Relaxed structures from a DFT study of these cases:
- bis(ethylcyclopentadienyl)ruthenium adsorbed on a full inhibitor layer of butylphosphonic acid (bound by BuPO3H2 → PC4H10O3* + ½ H2; 5.7 per nm²) on bare Ru(0001)
- the reaction [C4H10O3P]H* + Ru(EtCp)2 → [C4H10O3P]Ru(EtCp)* + EtCpH (Ru(EtCp)2 = bis(ethylcyclopentadienyl)ruthenium) at a full inhibitor layer of butylphosphonic acid (bound by BuPO3H2 → PC4H10O3* + ½ H2; 5.7 per nm²) on bare Ru(0001)
- the reaction Ru(EtCp)2 → C14H17Ru* + H* (by C-H scission; Ru(EtCp)2 = bis(ethylcyclopentadienyl)ruthenium) at a full inhibitor layer of butylphosphonic acid (bound by BuPO3H2 → PC4H10O3* + ½ H2; 5.7 per nm²) on bare Ru(0001)
- bis(ethylcyclopentadienyl)ruthenium adsorbed on a full inhibitor layer of butylphosphonic acid (bound by BuPO3H2 → PC4H10O3* + ½ H2; 5.7 per nm²), less one molecule per cell, on bare Ru(0001)
- the reaction Ru(EtCp)2 → C14H17Ru* + H* (by C-H scission; Ru(EtCp)2 = bis(ethylcyclopentadienyl)ruthenium) at a full inhibitor layer of butylphosphonic acid (bound by BuPO3H2 → PC4H10O3* + ½ H2; 5.7 per nm²), less one molecule per cell, on bare Ru(0001)
- the reaction [C4H10O3P]H* + Ru(EtCp)2 → [C4H10O3P]Ru(EtCp)* + EtCpH (Ru(EtCp)2 = bis(ethylcyclopentadienyl)ruthenium) at a full inhibitor layer of butylphosphonic acid (bound by BuPO3H2 → PC4H10O3* + ½ H2; 5.7 per nm²), less one molecule per cell, on bare Ru(0001)

They can include metastable forms and reference structures, such as a clean host or a free molecule. Learned potentials proposed many of the starting structures, and made any amorphous part.

A slab (C46H98O24P8Ru101), relaxed in r2SCAN+rVV10 with the first 50 atoms held:
277
Lattice="13.485 0 0 -6.7425 11.6784 0 0 0 32.5" pbc="T T F"
Ru 0 1.557 6
Ru 2.697 1.557 6
Ru 5.394 1.557 6
Ru 8.091 1.557 6
Ru 10.788 1.557 6
Ru -1.349 3.893 6
Ru 1.348 3.893 6
Ru 4.045 3.893 6
Ru 6.742 3.893 6
Ru 9.439 3.893 6
Ru -2.697 6.229 6
Ru 0 6.229 6
Ru 2.697 6.229 6
Ru 5.394 6.229 6
Ru 8.091 6.229 6
Ru -4.046 8.564 6
Ru -1.349 8.564 6
Ru 1.348 8.564 6
Ru 4.045 8.564 6
Ru 6.742 8.564 6
Ru -5.394 10.9 6
Ru -2.697 10.9 6
Ru 0 10.9 6
Ru 2.697 10.9 6
Ru 5.394 10.9 6
Ru 1.348 0.779 8.126
Ru 4.045 0.779 8.126
Ru 6.742 0.779 8.126
Ru 9.439 0.779 8.126
Ru 12.136 0.779 8.126
Ru 0 3.114 8.126
Ru 2.697 3.114 8.126
Ru 5.394 3.114 8.126
Ru 8.091 3.114 8.126
Ru 10.788 3.114 8.126
Ru -1.349 5.45 8.126
Ru 1.348 5.45 8.126
Ru 4.045 5.45 8.126
Ru 6.742 5.45 8.126
Ru 9.439 5.45 8.126
Ru -2.697 7.786 8.126
Ru 0 7.786 8.126
Ru 2.697 7.786 8.126
Ru 5.394 7.786 8.126
Ru 8.091 7.786 8.126
Ru -4.046 10.121 8.126
Ru -1.349 10.121 8.126
Ru 1.348 10.121 8.126
Ru 4.045 10.121 8.126
Ru 6.742 10.121 8.126
Ru 0.003 1.564 10.249
Ru 5.402 1.551 10.243
Ru 10.778 1.554 10.24
Ru -0.001 6.228 10.239
Ru 2.698 1.564 10.259
Ru 8.099 1.559 10.263
Ru -1.355 3.893 10.255
Ru 1.345 3.897 10.259
Ru 4.039 3.892 10.256
Ru 6.755 3.897 10.261
Ru 9.432 3.898 10.263
Ru -2.705 6.227 10.26
Ru 2.696 6.227 10.255
Ru 5.4 6.228 10.253
Ru 8.091 6.23 10.257
Ru -4.053 8.562 10.266
Ru -1.352 8.563 10.255
Ru 1.349 8.56 10.271
Ru 4.049 8.57 10.251
Ru 6.744 8.564 10.264
Ru -5.396 10.9 10.265
Ru -2.694 10.896 10.256
Ru 0.019 10.888 10.27
Ru 2.698 10.889 10.279
Ru 5.395 10.898 10.261
Ru 1.356 0.794 12.297
Ru 4.062 0.79 12.274
Ru 6.743 0.769 12.274
Ru 9.446 0.767 12.309
Ru 12.124 0.815 12.256
Ru -0.034 3.127 12.293
Ru 2.673 3.128 12.31
Ru 5.39 3.104 12.256
Ru 8.104 3.114 12.323
Ru 10.772 3.149 12.274
Ru -1.391 5.433 12.272
Ru 6.753 5.442 12.318
Ru 9.465 5.433 12.28
Ru 1.331 5.475 12.289
Ru 4.046 5.45 12.29
Ru -2.718 7.768 12.299
Ru -0.033 7.755 12.282
Ru 2.74 7.782 12.283
Ru 5.4 7.787 12.255
Ru 8.079 7.78 12.321
Ru -4.041 10.135 12.29
Ru -1.325 10.126 12.287
Ru 1.376 10.064 12.349
Ru 4.075 10.111 12.321
Ru 6.74 10.12 12.312
O 12.03 0.904 14.304
O 4.053 0.857 14.409
O 5.25 3.128 14.443
O 2.495 3.216 14.436
O -0.07 3.274 14.38
O 1.248 5.431 14.397
O -0.346 7.607 14.364
O 8.126 7.902 14.435
O -1.166 10.086 14.429
O -3.947 10.273 14.44
O 1.507 0.694 14.496
O 6.8 0.739 14.491
O 9.354 0.7 14.457
O 8.054 2.909 14.458
O 6.592 5.2 14.48
O 4.075 5.422 14.531
O 3.245 7.755 14.474
O 4.277 10.164 14.504
O -2.725 8.088 14.588
H -3.383 8.854 14.643
H -6.089 11.304 14.633
H 4.512 2.486 14.653
H 3.548 6.806 14.691
O 1.526 9.555 14.741
O 6.682 10.515 14.672
H -0.12 11.465 14.71
P 2.858 0.056 14.91
P 8.168 1.487 14.947
P 1.215 3.948 14.859
P -1.261 8.655 14.94
P 5.267 11.221 14.949
P 5.281 4.63 14.993
H 5.617 8.529 15.083
H 1.249 6.579 15.422
P 2.256 8.49 15.49
H 7.512 5.621 15.643
O 5.934 7.876 15.741
P 7.515 7.691 15.766
O 1.501 7.274 16.13
H -0.95 1.932 16.45
O 7.778 6.272 16.371
H -0.376 5.562 16.581
C 2.945 0.008 16.712
C 8.087 1.511 16.743
C 1.184 4.045 16.66
C -1.195 8.713 16.746
H -5.573 9.772 16.731
C 5.163 11.579 16.715
C 5.347 4.382 16.773
H 4.153 8.925 16.849
H 10.855 0.137 16.91
H 0.334 0.869 16.93
H 3.115 2.149 16.883
H 8.66 3.579 16.889
H 2.109 4.567 16.932
C 3.088 9.141 16.949
H 2.977 10.221 16.868
H -1.108 10.873 16.863
H 7.031 1.646 17.006
H 4.747 3.491 16.972
H 6.388 4.094 16.964
H -4.245 8.65 16.993
C 8.152 8.757 17.037
H -3.206 10.811 16.991
H 8.382 0.527 17.123
C 12.766 1.096 17.115
H 9.985 2.475 17.134
H 1.254 3.035 17.069
H -0.601 7.858 17.076
H -2.216 8.541 17.101
H 0.419 10.09 17.148
H -4.81 11.488 17.068
C -0.02 4.783 17.262
H 5.177 6.486 17.313
H 5.41 10.684 17.294
C 3.469 1.258 17.409
H 4.564 1.278 17.35
C 8.924 2.629 17.363
H -0.858 4.087 17.378
C -0.653 10.007 17.353
C 4.929 5.507 17.722
H 3.84 5.492 17.841
C 2.591 8.652 18.309
H 1.098 6.187 18.409
H 2.856 7.6 18.445
C 7.638 8.448 18.443
H 1.5 8.695 18.366
C 12.582 1.501 18.575
C 0.355 5.408 18.604
H 7.565 7.367 18.585
H 6.623 8.847 18.557
H 11.568 1.891 18.72
H -0.228 2.339 18.779
H -1.418 6.652 18.758
H 1.908 1.291 18.868
C 3.003 1.295 18.862
C 8.715 2.734 18.869
C -0.915 10.066 18.854
H 9.15 4.853 18.987
H 6.681 5.487 18.953
H -1.999 10.038 19.024
H 6.033 0.536 19.063
H 7.64 2.824 19.072
H 3.258 3.429 19.142
C 5.603 5.336 19.08
H 0.866 4.655 19.218
H 2.987 10.545 19.248
H 10.531 3.815 19.314
H -0.52 9.159 19.329
H 3.312 0.369 19.363
H 9.037 1.803 19.354
H 5.485 4.304 19.418
C -0.817 5.988 19.383
H -3.946 8.575 19.426
H 4.279 9.379 19.422
C 3.188 9.482 19.438
H -4.816 10.096 19.38
H 0.765 11.319 19.412
H -6.462 11.534 19.363
C 9.456 3.919 19.468
C -4.944 9.018 19.531
C -0.323 11.299 19.519
C 12.833 0.386 19.583
H 5.288 11.326 19.572
C 3.501 2.492 19.653
H 4.585 2.452 19.785
H -1.477 5.203 19.754
H 5.161 7.322 19.832
C 5.051 6.278 20.136
H -0.476 6.56 20.249
H 3.985 6.091 20.297
H 9.282 4.013 20.542
H 12.913 0.782 20.598
H 3.041 2.526 20.644
H -0.555 11.334 20.585
H 0.017 3.276 20.662
C 2.654 9.097 20.81
C 7.996 8.742 20.923
H 1.568 9.222 20.855
H 2.876 8.052 21.037
H 6.999 9.174 21.039
H 5.561 6.155 21.094
H 7.911 7.666 21.098
H 2.218 4.661 21.271
H 1.6 0.122 21.608
H 3.094 9.711 21.599
C -0.195 3.463 21.704
H -4.851 9.161 21.703
H 1.425 6.105 21.858
H 11.416 2.286 22.058
C 1.774 5.11 22.164
H 5.899 10.841 22.289
C -1.299 2.938 22.443
C 1.569 0.435 22.642
C 0.586 4.295 22.569
H 3.404 1.71 22.842
H 3.667 5.866 22.898
C 2.832 5.258 23.25
C 2.522 1.28 23.292
Ru 0.561 2.235 23.331
C 6.157 10.812 23.352
H 3.213 4.279 23.547
C 0.562 0.064 23.593
H 6.49 9.786 23.553
C -1.201 3.434 23.779
C -0.043 4.268 23.855
H 11.313 0.451 24.002
H 4.113 10.417 23.954
H 2.424 5.74 24.14
C 4.92 11.113 24.19
C 2.107 1.442 24.649
H 11.603 3.219 24.588
H 0.296 4.79 24.736
C 0.905 0.693 24.834
H 5.129 11.024 25.257
H 2.613 2.025 25.404
H 0.348 0.619 25.755

A slab (C46H98O24P8Ru101), relaxed in r2SCAN+rVV10 with the first 50 atoms held:
277
Lattice="13.485 0 0 -6.7425 11.6784 0 0 0 32.5" pbc="T T F"
Ru 0 1.557 6
Ru 2.697 1.557 6
Ru 5.394 1.557 6
Ru 8.091 1.557 6
Ru 10.788 1.557 6
Ru -1.349 3.893 6
Ru 1.348 3.893 6
Ru 4.045 3.893 6
Ru 6.742 3.893 6
Ru 9.439 3.893 6
Ru -2.697 6.229 6
Ru 0 6.229 6
Ru 2.697 6.229 6
Ru 5.394 6.229 6
Ru 8.091 6.229 6
Ru -4.046 8.564 6
Ru -1.349 8.564 6
Ru 1.348 8.564 6
Ru 4.045 8.564 6
Ru 6.742 8.564 6
Ru -5.394 10.9 6
Ru -2.697 10.9 6
Ru 0 10.9 6
Ru 2.697 10.9 6
Ru 5.394 10.9 6
Ru 1.348 0.779 8.126
Ru 4.045 0.779 8.126
Ru 6.742 0.779 8.126
Ru 9.439 0.779 8.126
Ru 12.136 0.779 8.126
Ru 0 3.114 8.126
Ru 2.697 3.114 8.126
Ru 5.394 3.114 8.126
Ru 8.091 3.114 8.126
Ru 10.788 3.114 8.126
Ru -1.349 5.45 8.126
Ru 1.348 5.45 8.126
Ru 4.045 5.45 8.126
Ru 6.742 5.45 8.126
Ru 9.439 5.45 8.126
Ru -2.697 7.786 8.126
Ru 0 7.786 8.126
Ru 2.697 7.786 8.126
Ru 5.394 7.786 8.126
Ru 8.091 7.786 8.126
Ru -4.046 10.121 8.126
Ru -1.349 10.121 8.126
Ru 1.348 10.121 8.126
Ru 4.045 10.121 8.126
Ru 6.742 10.121 8.126
Ru 0.003 1.564 10.249
Ru 5.402 1.551 10.243
Ru 10.778 1.554 10.24
Ru -0.001 6.228 10.238
Ru 2.698 1.564 10.259
Ru 8.1 1.559 10.263
Ru -1.355 3.893 10.255
Ru 1.345 3.896 10.259
Ru 4.039 3.892 10.256
Ru 6.756 3.897 10.262
Ru 9.432 3.898 10.263
Ru -2.705 6.226 10.26
Ru 2.696 6.227 10.255
Ru 5.4 6.228 10.253
Ru 8.091 6.231 10.257
Ru -4.053 8.562 10.265
Ru -1.352 8.563 10.255
Ru 1.349 8.561 10.271
Ru 4.049 8.57 10.252
Ru 6.744 8.564 10.264
Ru -5.396 10.899 10.266
Ru -2.694 10.896 10.256
Ru 0.019 10.888 10.27
Ru 2.698 10.889 10.28
Ru 5.395 10.898 10.261
Ru 1.356 0.794 12.297
Ru 4.062 0.79 12.274
Ru 6.744 0.769 12.273
Ru 9.446 0.768 12.309
Ru 12.124 0.815 12.256
Ru -0.034 3.127 12.293
Ru 2.673 3.128 12.31
Ru 5.39 3.104 12.256
Ru 8.104 3.114 12.325
Ru 10.772 3.149 12.274
Ru -1.391 5.433 12.272
Ru 6.753 5.442 12.318
Ru 9.465 5.433 12.28
Ru 1.331 5.475 12.287
Ru 4.046 5.45 12.29
Ru -2.718 7.769 12.298
Ru -0.033 7.755 12.282
Ru 2.74 7.782 12.284
Ru 5.4 7.787 12.255
Ru 8.079 7.779 12.321
Ru -4.041 10.135 12.289
Ru -1.325 10.126 12.286
Ru 1.376 10.065 12.348
Ru 4.075 10.111 12.322
Ru 6.74 10.12 12.312
O 12.031 0.903 14.304
O 4.053 0.855 14.409
O 5.25 3.129 14.443
O 2.495 3.216 14.438
O -0.068 3.274 14.378
O 1.249 5.431 14.394
O -0.346 7.606 14.362
O 8.127 7.902 14.435
O -1.165 10.086 14.43
O -3.947 10.272 14.439
O 1.507 0.693 14.496
O 6.8 0.738 14.485
O 9.353 0.701 14.458
O 8.055 2.909 14.465
O 6.592 5.2 14.479
O 4.075 5.422 14.531
O 3.242 7.755 14.475
O 4.276 10.164 14.506
O -2.724 8.089 14.584
H -3.382 8.856 14.64
H -6.089 11.301 14.634
H 4.511 2.488 14.654
H 3.546 6.806 14.691
O 6.681 10.514 14.672
H -0.124 11.465 14.706
O 1.525 9.555 14.753
P 2.858 0.055 14.91
P 8.167 1.485 14.949
P 1.216 3.949 14.859
P -1.261 8.654 14.939
P 5.282 4.631 14.993
P 5.267 11.22 14.951
H 5.617 8.525 15.086
H 1.249 6.576 15.421
P 2.255 8.487 15.496
H 7.518 5.618 15.642
O 5.934 7.87 15.741
P 7.516 7.688 15.766
O 1.5 7.269 16.132
H -0.936 1.925 16.442
O 7.783 6.269 16.369
H -0.398 5.561 16.546
C 2.945 0.006 16.711
C 8.067 1.49 16.745
C 1.17 4.056 16.658
C -1.198 8.705 16.744
H -5.594 9.769 16.742
C 5.162 11.578 16.717
C 5.348 4.382 16.773
H 10.854 0.139 16.908
H 0.337 0.858 16.947
H 3.102 2.148 16.879
H 8.637 3.557 16.944
H 2.083 4.595 16.938
H 4.154 8.908 16.856
H 2.986 10.211 16.879
H -1.109 10.866 16.872
H 7.006 1.617 16.992
H 4.749 3.49 16.97
H 6.389 4.093 16.962
H -4.247 8.666 16.987
C 8.149 8.755 17.04
C 3.091 9.13 16.956
H -3.2 10.814 16.99
H 8.357 0.499 17.112
C 12.768 1.094 17.117
H 1.248 3.051 17.078
H -0.606 7.849 17.072
H -2.221 8.532 17.095
H -4.809 11.478 17.066
H 9.954 2.445 17.207
C -0.056 4.78 17.232
H 0.415 10.078 17.161
H -0.891 4.077 17.315
H 5.172 6.484 17.318
H 5.405 10.683 17.297
C 3.46 1.26 17.407
H 4.555 1.286 17.35
C 8.886 2.596 17.407
C -0.658 9.996 17.36
C 4.93 5.502 17.726
H 3.84 5.483 17.848
C 2.588 8.639 18.313
H 1.005 6.189 18.434
H 2.847 7.585 18.447
C 7.649 8.431 18.447
H 1.497 8.687 18.368
C 12.568 1.515 18.57
C 0.267 5.395 18.591
H 7.628 7.349 18.595
H 6.615 8.781 18.556
H 11.557 1.918 18.696
H -1.513 6.634 18.701
H -0.235 2.348 18.775
H 1.896 1.286 18.863
C 2.992 1.298 18.859
C 8.625 2.665 18.907
C -0.928 10.046 18.86
H 6.684 5.496 18.952
H -2.013 10.023 19.023
H 6.027 0.514 19.086
H 7.544 2.767 19.069
H 3.235 3.435 19.128
H 9.13 4.764 19.088
C 5.609 5.33 19.081
H 0.767 4.643 19.214
C -0.944 5.945 19.329
H -0.539 9.135 19.33
H 2.984 10.527 19.262
H 3.307 0.376 19.364
H 8.909 1.714 19.375
H 5.505 4.293 19.411
H -3.947 8.652 19.435
H 4.276 9.36 19.432
C 3.184 9.464 19.448
H -4.882 10.132 19.37
H 0.754 11.288 19.431
H -6.495 11.559 19.408
H 10.438 3.67 19.523
C -4.964 9.051 19.532
C -0.334 11.272 19.535
C 12.792 0.409 19.595
C 3.481 2.502 19.644
C 9.358 3.814 19.58
H -1.622 5.144 19.627
H 5.249 11.347 19.565
H 4.565 2.468 19.778
H 5.137 7.303 19.849
C 5.047 6.256 20.147
H -0.655 6.479 20.238
H 3.986 6.049 20.312
H 12.84 0.814 20.608
H 3.02 2.539 20.634
H 9.093 3.905 20.636
H -0.567 11.299 20.602
H -0.125 3.287 20.669
C 2.647 9.071 20.816
C 7.983 8.767 20.925
H 1.562 9.201 20.86
H 2.864 8.023 21.036
H 6.964 9.149 21.031
H 5.565 6.136 21.101
H 7.952 7.69 21.115
H 2.122 4.654 21.274
H 1.575 0.225 21.625
H 3.088 9.678 21.61
C -0.324 3.491 21.71
H 1.279 6.118 21.727
H -4.89 9.229 21.702
H 11.308 2.293 22.111
C 1.642 5.158 22.118
H 5.897 10.871 22.279
C -1.411 2.963 22.474
C 0.462 4.344 22.552
C 1.527 0.533 22.66
H 3.508 5.992 22.836
H 3.32 1.864 22.881
C 2.663 5.416 23.218
C 2.449 1.404 23.322
Ru 0.467 2.302 23.342
C 6.143 10.847 23.344
H 6.505 9.831 23.548
C 0.517 0.134 23.6
H 3.038 4.473 23.62
C -1.298 3.479 23.802
C -0.147 4.327 23.849
H 4.109 10.384 23.929
H 11.247 0.433 23.974
H 2.226 5.982 24.043
C 4.889 11.109 24.169
H 11.527 3.26 24.628
C 2.012 1.555 24.675
H 0.208 4.854 24.722
C 0.828 0.773 24.845
H 5.09 11.031 25.238
H 2.487 2.16 25.432
H 0.256 0.692 25.757

A slab (C46H98O24P8Ru101), relaxed in r2SCAN+rVV10 with the first 50 atoms held:
277
Lattice="13.485 0 0 -6.7425 11.6784 0 0 0 32.5" pbc="T T F"
Ru 0 1.557 6
Ru 2.697 1.557 6
Ru 5.394 1.557 6
Ru 8.091 1.557 6
Ru 10.788 1.557 6
Ru -1.349 3.893 6
Ru 1.348 3.893 6
Ru 4.045 3.893 6
Ru 6.742 3.893 6
Ru 9.439 3.893 6
Ru -2.697 6.229 6
Ru 0 6.229 6
Ru 2.697 6.229 6
Ru 5.394 6.229 6
Ru 8.091 6.229 6
Ru -4.046 8.564 6
Ru -1.349 8.564 6
Ru 1.348 8.564 6
Ru 4.045 8.564 6
Ru 6.742 8.564 6
Ru -5.394 10.9 6
Ru -2.697 10.9 6
Ru 0 10.9 6
Ru 2.697 10.9 6
Ru 5.394 10.9 6
Ru 1.348 0.779 8.126
Ru 4.045 0.779 8.126
Ru 6.742 0.779 8.126
Ru 9.439 0.779 8.126
Ru 12.136 0.779 8.126
Ru 0 3.114 8.126
Ru 2.697 3.114 8.126
Ru 5.394 3.114 8.126
Ru 8.091 3.114 8.126
Ru 10.788 3.114 8.126
Ru -1.349 5.45 8.126
Ru 1.348 5.45 8.126
Ru 4.045 5.45 8.126
Ru 6.742 5.45 8.126
Ru 9.439 5.45 8.126
Ru -2.697 7.786 8.126
Ru 0 7.786 8.126
Ru 2.697 7.786 8.126
Ru 5.394 7.786 8.126
Ru 8.091 7.786 8.126
Ru -4.046 10.121 8.126
Ru -1.349 10.121 8.126
Ru 1.348 10.121 8.126
Ru 4.045 10.121 8.126
Ru 6.742 10.121 8.126
Ru 0.005 1.56 10.239
Ru 2.697 1.562 10.248
Ru 5.394 1.552 10.233
Ru 10.782 1.55 10.219
Ru -1.357 3.895 10.248
Ru 1.346 3.9 10.248
Ru 4.04 3.901 10.247
Ru 0.011 6.233 10.236
Ru 2.7 10.891 10.245
Ru 5.395 10.895 10.248
Ru 8.087 1.568 10.258
Ru 6.768 3.902 10.271
Ru 9.428 3.899 10.288
Ru -2.708 6.216 10.271
Ru 2.696 6.234 10.263
Ru 5.407 6.231 10.277
Ru 8.111 6.218 10.289
Ru -4.054 8.554 10.264
Ru -1.35 8.563 10.256
Ru 1.349 8.56 10.261
Ru 4.049 8.557 10.268
Ru 6.744 8.566 10.277
Ru -5.396 10.898 10.261
Ru -2.693 10.894 10.252
Ru 0.003 10.892 10.252
Ru 12.109 0.823 12.24
Ru 5.386 3.101 12.238
Ru 1.352 0.797 12.285
Ru 4.047 0.787 12.259
Ru 6.723 0.763 12.264
Ru 9.427 0.757 12.261
Ru -0.022 3.111 12.28
Ru 2.679 3.124 12.279
Ru 10.793 3.09 12.274
Ru -1.328 5.44 12.272
Ru 6.754 5.424 12.335
Ru 1.328 5.463 12.295
Ru 4.043 5.452 12.295
Ru -2.707 7.778 12.289
Ru -0.016 7.769 12.288
Ru 2.699 7.8 12.313
Ru 5.407 7.783 12.301
Ru 8.08 7.801 12.323
Ru -4.041 10.137 12.28
Ru -1.324 10.118 12.295
Ru 1.366 10.106 12.27
Ru 4.049 10.114 12.291
Ru 6.741 10.16 12.306
Ru 8.091 3.081 12.368
Ru 9.487 5.425 12.507
H -2.613 4.607 13.315
O 9.252 0.503 14.319
O 11.884 0.961 14.292
O 4.035 0.856 14.382
O 5.218 3.08 14.381
O -0.022 3.163 14.36
O 2.534 3.173 14.362
O 1.222 5.362 14.404
O -0.255 7.619 14.394
O 8.032 8.077 14.4
O -3.917 10.249 14.434
O 4.229 10.157 14.443
O 6.713 0.636 14.478
O 6.543 5.124 14.481
O 4.039 5.403 14.51
O -2.677 8.062 14.474
O -1.142 10.056 14.507
O 6.626 10.619 14.532
H 4.52 2.392 14.602
O 8.036 2.724 14.599
O 2.936 7.713 14.552
H -3.353 8.8 14.586
O 1.554 0.663 14.74
H 3.378 6.818 14.677
H 5.02 8.967 14.74
H -0.283 11.362 14.691
H -5.948 11.561 14.693
P 1.248 3.871 14.829
C 9.491 5.398 14.755
H 8.685 4.692 14.919
H 9.168 6.413 14.941
P 5.231 11.251 14.872
P 8.115 1.265 14.964
P 5.214 4.564 14.967
O 5.552 8.099 14.951
P -1.231 8.608 14.975
P -3.792 11.663 14.989
H 11.076 4.074 15.508
P 7.021 8.046 15.502
H -2.024 5.78 15.619
H 7.039 5.952 15.604
H 1.198 6.397 15.605
O 1.434 9.485 15.608
C -2.837 5.058 15.725
P 2.211 8.26 15.874
O 7.052 6.703 16.287
O 1.458 6.981 16.393
C 1.278 3.85 16.613
H 7.482 10.181 16.561
H 1.628 11.411 16.64
C 5.063 11.451 16.645
C 8.253 0.824 16.7
H -0.018 1.139 16.728
C 5.234 4.212 16.73
C -1.516 8.441 16.745
C -3.375 11.521 16.742
H -2.28 11.505 16.74
H 4.639 3.294 16.825
H -4.839 8.906 16.781
C 7.575 9.134 16.833
H 4.058 9.332 16.828
H 3.989 11.46 16.839
H 11.92 1.896 16.919
H 1.397 2.807 16.897
H 6.274 3.924 16.921
H 2.182 4.382 16.926
H -0.213 5.396 16.937
H -1.582 7.36 16.912
H -2.545 8.807 16.852
H 9.221 1.221 17.01
H -0.809 3.764 17.059
C 10.02 5.032 17.113
H -3.696 10.541 17.094
H 5.46 10.56 17.131
C 12.492 1.011 17.207
H 4.087 7.622 17.203
C 3.445 8.502 17.157
H 3.018 1.901 17.276
C 0.042 4.4 17.303
H 6.273 0.624 17.539
H 9.98 2.864 17.538
H 3.787 5.608 17.525
H -4.083 7.135 17.478
H -0.456 10.117 17.63
C 2.845 0.908 17.695
C 7.195 1.18 17.738
H 6.937 2.237 17.685
C 9.31 6.096 17.747
H 1.761 0.8 17.795
C 9.6 3.844 17.776
C 4.776 5.216 17.778
H 5.466 6.06 17.795
C -0.662 9.062 17.834
H 0.3 8.557 17.861
C 7.076 8.855 18.243
H 6.889 7.789 18.371
H 6.119 9.348 18.407
H 2.162 9.672 18.434
C 2.824 8.805 18.522
C 8.497 4.137 18.639
C 8.304 5.553 18.603
C 12.649 0.921 18.723
C 0.236 4.448 18.808
H 2.022 5.68 18.75
H 2.194 7.967 18.831
H 10.593 0.287 19.042
H 4.492 1.293 18.998
H 0.533 6.564 19.033
H 6.434 11.667 18.964
C 3.508 0.823 19.067
C 7.734 0.85 19.131
H -0.192 1.731 19.072
H 0.714 3.52 19.138
C 4.739 4.545 19.149
H 7.534 6.096 19.13
H -5.162 10.376 19.121
H 7.916 3.436 19.215
H 3.918 3.82 19.166
H -1.752 7.858 19.225
H -4.487 8.756 19.194
C -1.369 8.884 19.176
H -2.253 9.531 19.206
H 1.279 11.47 19.152
H 8.665 1.405 19.269
H 5.658 3.963 19.273
H -0.749 4.485 19.272
C 1.061 5.636 19.265
C 8.067 9.325 19.302
H 4.446 9.952 19.343
H -3.049 11.452 19.32
H 10.902 1.981 19.438
C 11.324 0.973 19.473
Ru 10.098 5.14 19.604
C 3.855 9.073 19.612
H 4.557 8.236 19.661
H 2.447 2.503 19.955
C 2.704 1.468 20.188
H 3.71 6.132 20.219
H 5.926 0.507 20.298
C 6.811 1.143 20.306
H 6.466 2.181 20.303
C 4.603 5.513 20.314
H 1.26 5.613 20.341
H -0.048 10.157 20.341
H 1.767 0.93 20.355
H 5.466 6.184 20.365
H 0.349 8.449 20.419
C -0.481 9.158 20.38
H 11.44 0.695 20.524
C 7.526 9.168 20.716
H -0.924 6.397 20.852
H 7.273 8.124 20.922
H 6.618 9.761 20.856
H -1.057 2.679 20.988
H -3.314 7.646 21.047
C 3.224 9.295 20.978
H 2.532 10.141 20.959
H 3.264 1.468 21.126
C -1.87 5.927 21.069
C -3.13 6.59 21.176
H 7.33 0.972 21.252
H 4.54 4.982 21.266
H 2.659 8.416 21.299
H -1.035 9.071 21.317
H 0.007 3.997 21.413
C -2.045 4.545 21.378
C 9.383 5.605 21.544
H -5.231 9.487 21.465
C -0.959 3.546 21.642
C 10.052 4.344 21.64
H 8.33 5.781 21.719
H 3.982 9.499 21.738
H 9.591 3.404 21.908
C -0.967 3.082 23.1
H -0.142 2.393 23.291
H 11.587 2.569 23.346
H -0.868 3.93 23.781
